Relaxed structures from a DFT study of CH3F adsorbed on Al/Ni-terminated NiAl(110)

They can include metastable forms and reference structures, such as a clean host or a free molecule. Learned potentials proposed many of the starting structures, and made any amorphous part.

A slab (Al32CFH3Ni32), relaxed in rev-vdW-DF2 with the first 32 atoms held:
69
Lattice="9.9787 0 0 -3.3262 9.408 0 0 0 25" pbc="T T F"
Ni 0 0 6
Al 2.495 0 6
Ni 4.989 0 6
Al 7.484 0 6
Al -0.832 2.352 6
Ni 1.663 2.352 6
Al 4.158 2.352 6
Ni 6.652 2.352 6
Ni -1.663 4.704 6
Al 0.832 4.704 6
Ni 3.326 4.704 6
Al 5.821 4.704 6
Al -2.495 7.056 6
Ni 0 7.056 6
Al 2.495 7.056 6
Ni 4.989 7.056 6
Al 0.832 1.176 8.037
Ni 3.326 1.176 8.037
Al 5.821 1.176 8.037
Ni 8.316 1.176 8.037
Ni 0 3.528 8.037
Al 2.495 3.528 8.037
Ni 4.989 3.528 8.037
Al 7.484 3.528 8.037
Al -0.832 5.88 8.037
Ni 1.663 5.88 8.037
Al 4.158 5.88 8.037
Ni 6.653 5.88 8.037
Ni -1.663 8.232 8.037
Al 0.832 8.232 8.037
Ni 3.326 8.232 8.037
Al 5.821 8.232 8.037
Ni 0.001 -0.001 10.027
Ni 4.99 0.001 10.028
Ni 1.664 2.352 10.027
Ni 6.657 2.359 10.039
Ni 3.325 4.703 10.026
Ni 8.311 4.697 10.039
Ni 0 7.056 10.028
Ni 4.99 7.057 10.026
Al 2.494 0 10.06
Al 7.483 0 10.055
Al -0.831 2.352 10.058
Al 4.158 2.35 10.055
Al 0.831 4.705 10.055
Al 5.821 4.704 10.057
Al -2.493 7.057 10.055
Al 2.495 7.056 10.058
Ni 3.326 1.178 11.983
Ni 8.316 1.176 11.973
Ni 0.001 3.528 11.972
Ni 4.989 3.528 11.973
Ni 1.663 5.88 11.981
Ni 6.653 5.881 11.973
Ni -1.665 8.231 11.983
Ni 3.327 8.233 11.981
Al 0.829 1.178 12.16
Al 5.82 1.175 12.154
Al 2.495 3.529 12.156
Al 7.486 3.527 12.245
Al -0.83 5.882 12.152
Al 4.159 5.879 12.151
Al 0.831 8.233 12.156
Al 5.82 8.232 12.156
F 7.525 3.505 14.577
H 5.583 3.863 15.12
H 6.695 5.286 15.156
C 6.586 4.219 15.386
H 6.842 3.993 16.426

A slab (Al32CFH3Ni32), relaxed in rev-vdW-DF2 with the first 32 atoms held:
69
Lattice="9.9787 0 0 -3.3262 9.408 0 0 0 25" pbc="T T F"
Ni 0 0 6
Al 2.495 0 6
Ni 4.989 0 6
Al 7.484 0 6
Al -0.832 2.352 6
Ni 1.663 2.352 6
Al 4.158 2.352 6
Ni 6.652 2.352 6
Ni -1.663 4.704 6
Al 0.832 4.704 6
Ni 3.326 4.704 6
Al 5.821 4.704 6
Al -2.495 7.056 6
Ni 0 7.056 6
Al 2.495 7.056 6
Ni 4.989 7.056 6
Al 0.832 1.176 8.037
Ni 3.326 1.176 8.037
Al 5.821 1.176 8.037
Ni 8.316 1.176 8.037
Ni 0 3.528 8.037
Al 2.495 3.528 8.037
Ni 4.989 3.528 8.037
Al 7.484 3.528 8.037
Al -0.832 5.88 8.037
Ni 1.663 5.88 8.037
Al 4.158 5.88 8.037
Ni 6.653 5.88 8.037
Ni -1.663 8.232 8.037
Al 0.832 8.232 8.037
Ni 3.326 8.232 8.037
Al 5.821 8.232 8.037
Ni 0 -0.001 10.028
Ni 4.99 0.001 10.026
Ni 1.663 2.352 10.028
Ni 6.653 2.351 10.027
Ni -1.662 4.704 10.027
Ni 3.331 4.711 10.039
Ni 4.984 7.049 10.039
Ni -0.001 7.055 10.026
Al 2.495 0 10.058
Al 7.486 0.001 10.055
Al -0.832 2.352 10.06
Al 4.157 2.352 10.055
Al 0.832 4.702 10.055
Al 5.822 4.703 10.058
Al -2.495 7.057 10.055
Al 2.495 7.056 10.057
Ni 3.327 1.176 11.981
Ni 8.313 1.175 11.983
Ni 0 3.53 11.983
Ni 4.989 3.527 11.972
Ni 1.663 5.879 11.973
Ni 6.653 5.88 11.973
Ni -1.663 8.232 11.981
Ni 3.327 8.232 11.973
Al 0.831 1.176 12.156
Al 5.82 1.175 12.156
Al 2.494 3.527 12.153
Al 7.482 3.529 12.16
Al -0.831 5.881 12.156
Al 4.159 5.879 12.245
Al 0.833 8.231 12.152
Al 5.822 8.233 12.153
F 4.197 5.848 14.576
H 2.247 6.118 15.142
H 3.289 7.594 15.145
C 3.235 6.526 15.389
H 3.515 6.326 16.429

A slab (Al32CFH3Ni32), relaxed in rev-vdW-DF2 with the first 32 atoms held:
69
Lattice="9.9787 0 0 -3.3262 9.408 0 0 0 25" pbc="T T F"
Ni 0 0 6
Al 2.495 0 6
Ni 4.989 0 6
Al 7.484 0 6
Al -0.832 2.352 6
Ni 1.663 2.352 6
Al 4.158 2.352 6
Ni 6.652 2.352 6
Ni -1.663 4.704 6
Al 0.832 4.704 6
Ni 3.326 4.704 6
Al 5.821 4.704 6
Al -2.495 7.056 6
Ni 0 7.056 6
Al 2.495 7.056 6
Ni 4.989 7.056 6
Al 0.832 1.176 8.037
Ni 3.326 1.176 8.037
Al 5.821 1.176 8.037
Ni 8.316 1.176 8.037
Ni 0 3.528 8.037
Al 2.495 3.528 8.037
Ni 4.989 3.528 8.037
Al 7.484 3.528 8.037
Al -0.832 5.88 8.037
Ni 1.663 5.88 8.037
Al 4.158 5.88 8.037
Ni 6.653 5.88 8.037
Ni -1.663 8.232 8.037
Al 0.832 8.232 8.037
Ni 3.326 8.232 8.037
Al 5.821 8.232 8.037
Ni 0 0 10.027
Ni 1.668 2.359 10.038
Ni 6.653 2.352 10.027
Ni -1.663 4.704 10.026
Ni 3.322 4.698 10.04
Ni 0 7.057 10.027
Ni 4.989 7.055 10.028
Ni 1.663 9.407 10.027
Al 2.493 0 10.055
Al 7.483 0 10.06
Al -0.832 2.35 10.055
Al 4.158 2.351 10.059
Al 0.832 4.705 10.057
Al 5.821 4.706 10.055
Al -2.495 7.056 10.059
Al 2.496 7.056 10.056
Ni 3.325 1.174 11.974
Ni 8.315 1.178 11.983
Ni 0.002 3.529 11.974
Ni 4.99 3.529 11.973
Ni 1.663 5.878 11.974
Ni 6.652 5.88 11.981
Ni -1.662 8.232 11.981
Ni 3.325 8.232 11.982
Al 0.83 1.173 12.146
Al 5.818 1.177 12.16
Al 2.498 3.527 12.242
Al 7.485 3.529 12.155
Al -0.83 5.879 12.155
Al 4.159 5.882 12.156
Al 0.832 8.231 12.157
Al 5.82 8.232 12.156
F 2.553 3.545 14.604
H 0.541 3.853 14.836
C 1.398 3.534 15.444
H 1.268 2.508 15.807
H 1.596 4.234 16.264

A slab (Al32CFH3Ni32), relaxed in rev-vdW-DF2 with the first 32 atoms held:
69
Lattice="9.9787 0 0 -3.3262 9.408 0 0 0 25" pbc="T T F"
Ni 0 0 6
Al 2.495 0 6
Ni 4.989 0 6
Al 7.484 0 6
Al -0.832 2.352 6
Ni 1.663 2.352 6
Al 4.158 2.352 6
Ni 6.652 2.352 6
Ni -1.663 4.704 6
Al 0.832 4.704 6
Ni 3.326 4.704 6
Al 5.821 4.704 6
Al -2.495 7.056 6
Ni 0 7.056 6
Al 2.495 7.056 6
Ni 4.989 7.056 6
Al 0.832 1.176 8.037
Ni 3.326 1.176 8.037
Al 5.821 1.176 8.037
Ni 8.316 1.176 8.037
Ni 0 3.528 8.037
Al 2.495 3.528 8.037
Ni 4.989 3.528 8.037
Al 7.484 3.528 8.037
Al -0.832 5.88 8.037
Ni 1.663 5.88 8.037
Al 4.158 5.88 8.037
Ni 6.653 5.88 8.037
Ni -1.663 8.232 8.037
Al 0.832 8.232 8.037
Ni 3.326 8.232 8.037
Al 5.821 8.232 8.037
Ni 4.99 0 10.028
Ni 1.664 2.353 10.026
Ni 6.658 2.359 10.039
Ni 3.325 4.704 10.027
Ni 8.311 4.697 10.04
Ni 0 7.055 10.028
Ni 4.989 7.057 10.027
Ni 6.652 9.407 10.026
Al 2.495 0 10.058
Al -0.831 2.352 10.057
Al 4.158 2.351 10.055
Al 0.832 4.706 10.055
Al 5.82 4.704 10.058
Al -2.493 7.056 10.055
Al 2.495 7.056 10.06
Al 4.156 9.407 10.055
Ni 3.327 1.176 11.981
Ni 8.315 1.175 11.973
Ni 0.001 3.528 11.973
Ni 4.989 3.528 11.973
Ni 1.663 5.878 11.983
Ni 6.653 5.88 11.973
Ni -1.663 8.231 11.981
Ni 3.329 8.233 11.983
Al 0.83 1.177 12.151
Al 5.82 1.174 12.153
Al 2.494 3.527 12.156
Al 7.483 3.529 12.245
Al -0.83 5.881 12.153
Al 4.16 5.878 12.16
Al 0.833 8.231 12.156
Al 5.822 8.232 12.156
F 7.447 3.551 14.577
H 8.307 1.776 15.131
H -0.592 3.224 15.149
C 8.387 2.84 15.387
H 8.107 3.035 16.427

A slab (Al32CFH3Ni32), relaxed in rev-vdW-DF2 with the first 32 atoms held:
69
Lattice="9.9787 0 0 -3.3262 9.408 0 0 0 25" pbc="T T F"
Ni 0 0 6
Al 2.495 0 6
Ni 4.989 0 6
Al 7.484 0 6
Al -0.832 2.352 6
Ni 1.663 2.352 6
Al 4.158 2.352 6
Ni 6.652 2.352 6
Ni -1.663 4.704 6
Al 0.832 4.704 6
Ni 3.326 4.704 6
Al 5.821 4.704 6
Al -2.495 7.056 6
Ni 0 7.056 6
Al 2.495 7.056 6
Ni 4.989 7.056 6
Al 0.832 1.176 8.037
Ni 3.326 1.176 8.037
Al 5.821 1.176 8.037
Ni 8.316 1.176 8.037
Ni 0 3.528 8.037
Al 2.495 3.528 8.037
Ni 4.989 3.528 8.037
Al 7.484 3.528 8.037
Al -0.832 5.88 8.037
Ni 1.663 5.88 8.037
Al 4.158 5.88 8.037
Ni 6.653 5.88 8.037
Ni -1.663 8.232 8.037
Al 0.832 8.232 8.037
Ni 3.326 8.232 8.037
Al 5.821 8.232 8.037
Ni -0.001 0 10.028
Ni 4.99 0.001 10.026
Ni 1.663 2.353 10.028
Ni 6.653 2.351 10.027
Ni -1.662 4.704 10.027
Ni 3.331 4.711 10.04
Ni 4.984 7.049 10.039
Ni -0.001 7.055 10.026
Al 2.495 0 10.058
Al 7.486 0.001 10.055
Al -0.832 2.352 10.06
Al 4.156 2.352 10.055
Al 0.831 4.702 10.055
Al 5.822 4.704 10.058
Al -2.495 7.057 10.055
Al 2.494 7.056 10.057
Ni 3.326 1.177 11.981
Ni 8.313 1.175 11.983
Ni 0 3.53 11.983
Ni 4.989 3.528 11.972
Ni 1.663 5.88 11.973
Ni 6.653 5.88 11.973
Ni -1.664 8.232 11.981
Ni 3.326 8.233 11.973
Al 0.831 1.177 12.156
Al 5.82 1.176 12.156
Al 2.493 3.527 12.153
Al 7.482 3.53 12.16
Al -0.831 5.881 12.156
Al 4.159 5.879 12.245
Al 0.833 8.231 12.151
Al 5.822 8.234 12.153
F 4.196 5.857 14.573
H 2.25 6.184 15.123
H 3.334 7.629 15.134
C 3.247 6.563 15.378
H 3.513 6.355 16.42
